Relaxed structures from a DFT study of Mn substituting for Al at the Σ5 (310)[001] symmetric tilt grain boundary in CsCl-type RuAl

They can include metastable forms and reference structures, such as a clean host or a free molecule. Learned potentials proposed many of the starting structures, and made any amorphous part.

A bicrystal and its third vector (Al77MnRu78, net moment 3.5 μB), relaxed in r2SCAN:
156
Lattice="8.9491 0 0 0 9.4332 0.0103 0 0.0272 25.0311" pbc="T T T"
Ru 1.492 8.68 0.613
Ru 4.476 8.681 0.612
Ru 7.459 8.68 0.613
Al 0.001 4.098 0.858
Al 2.983 4.099 0.858
Al 5.968 4.099 0.858
Ru 1.491 5.923 1.697
Ru 4.476 5.923 1.693
Ru 7.46 5.923 1.697
Al 0.001 0.98 1.961
Al 2.984 0.98 1.961
Al 5.967 0.98 1.961
Ru 1.493 2.96 2.534
Ru 4.476 2.96 2.533
Ru 7.459 2.96 2.534
Al 0.001 7.752 2.634
Al 2.985 7.752 2.632
Al 5.967 7.752 2.632
Al 0.001 4.804 3.626
Al 2.985 4.804 3.624
Al 5.966 4.804 3.624
Ru 1.493 0.103 3.686
Ru 4.476 0.103 3.686
Ru 7.458 0.103 3.686
Al 0.001 2.034 4.534
Al 2.986 2.034 4.535
Al 5.965 2.034 4.535
Ru 1.494 6.717 4.486
Ru 4.476 6.715 4.484
Ru 7.457 6.717 4.486
Ru 1.495 3.872 5.491
Ru 4.476 3.874 5.492
Ru 7.457 3.872 5.491
Al 2.983 8.55 5.553
Al 5.968 8.55 5.553
Al 0.001 8.55 5.551
Ru 1.493 1.043 6.425
Ru 4.476 1.042 6.426
Ru 7.458 1.043 6.425
Al 0.001 5.792 6.367
Al 2.983 5.801 6.371
Al 5.969 5.801 6.371
Al 0.001 2.887 7.391
Al 2.985 2.885 7.394
Al 5.966 2.885 7.394
Ru 1.486 7.626 7.423
Ru 4.476 7.629 7.414
Ru 7.465 7.626 7.423
Ru 1.494 4.823 8.236
Ru 4.476 4.824 8.234
Ru 7.457 4.823 8.236
Al 0.001 0.133 8.296
Al 2.986 0.125 8.301
Al 5.966 0.125 8.301
Al 0.001 6.594 9.321
Al 2.989 6.61 9.295
Al 5.962 6.61 9.295
Ru 1.493 1.983 9.364
Ru 4.476 1.986 9.367
Ru 7.459 1.983 9.363
Al 0.001 3.941 9.999
Al 2.99 3.951 10.003
Al 5.961 3.951 10.003
Ru 1.479 8.476 10.176
Ru 4.476 8.489 10.19
Ru 7.472 8.476 10.176
Al 0.001 0.801 11.035
Al 2.976 0.806 11.025
Al 5.975 0.806 11.025
Ru 1.491 5.611 11.322
Ru 4.476 5.632 11.345
Ru 7.461 5.611 11.322
Al 2.968 7.649 11.952
Al 5.983 7.649 11.952
Mn 0.001 7.691 12.097
Ru 0.001 2.928 12.213
Ru 2.98 2.928 12.208
Ru 5.972 2.928 12.208
Ru 1.49 0.834 13.148
Ru 4.476 0.806 13.137
Ru 7.462 0.834 13.148
Al 0.001 5.372 13.364
Al 2.975 5.373 13.369
Al 5.977 5.373 13.369
Ru 1.493 3.56 14.209
Ru 4.476 3.561 14.201
Ru 7.459 3.56 14.209
Al 0.001 8.528 14.483
Al 2.977 8.511 14.466
Al 5.975 8.511 14.466
Ru 1.487 6.535 15.036
Ru 4.476 6.531 15.033
Ru 7.465 6.535 15.036
Al 0.001 1.742 15.163
Al 2.988 1.737 15.153
Al 5.964 1.737 15.153
Al 0.001 4.69 16.134
Al 2.984 4.691 16.131
Al 5.968 4.691 16.131
Ru 1.495 9.387 16.209
Ru 4.476 9.379 16.197
Ru 7.457 9.387 16.209
Ru 1.494 2.78 17
Ru 4.476 2.78 16.997
Ru 7.457 2.78 17
Al 2.985 7.45 17.042
Al 5.967 7.45 17.042
Al 0.001 7.452 17.048
Ru 1.493 5.615 18.004
Ru 4.476 5.615 18.003
Ru 7.458 5.615 18.004
Al 0.001 0.943 18.067
Al 2.988 0.941 18.063
Al 5.963 0.941 18.063
Al 0.001 3.692 18.888
Al 2.985 3.693 18.888
Al 5.966 3.693 18.888
Ru 1.493 8.446 18.938
Ru 4.476 8.444 18.937
Ru 7.458 8.446 18.938
Ru 1.494 1.861 19.929
Ru 4.476 1.862 19.928
Ru 7.457 1.861 19.929
Al 0.001 6.6 19.907
Al 2.984 6.6 19.906
Al 5.967 6.6 19.906
Ru 1.493 4.664 20.757
Ru 4.476 4.665 20.756
Ru 7.459 4.664 20.757
Al 0.001 9.365 20.812
Al 2.985 9.364 20.812
Al 5.967 9.364 20.812
Al 0.001 2.881 21.813
Al 2.985 2.882 21.814
Al 5.967 2.882 21.814
Ru 1.493 7.5 21.874
Ru 4.476 7.5 21.872
Ru 7.459 7.5 21.874
Al 0.001 5.538 22.53
Al 2.985 5.538 22.529
Al 5.967 5.538 22.529
Ru 1.493 1.006 22.696
Ru 4.476 1.006 22.696
Ru 7.459 1.006 22.696
Al 0.001 8.686 23.525
Al 2.984 8.686 23.525
Al 5.967 8.686 23.525
Ru 1.492 3.868 23.863
Ru 4.476 3.868 23.863
Ru 7.459 3.868 23.863
Al 0.001 1.837 24.471
Al 2.985 1.837 24.471
Al 5.967 1.837 24.471
Ru 0.001 6.593 24.729
Ru 2.981 6.594 24.728
Ru 5.97 6.593 24.728
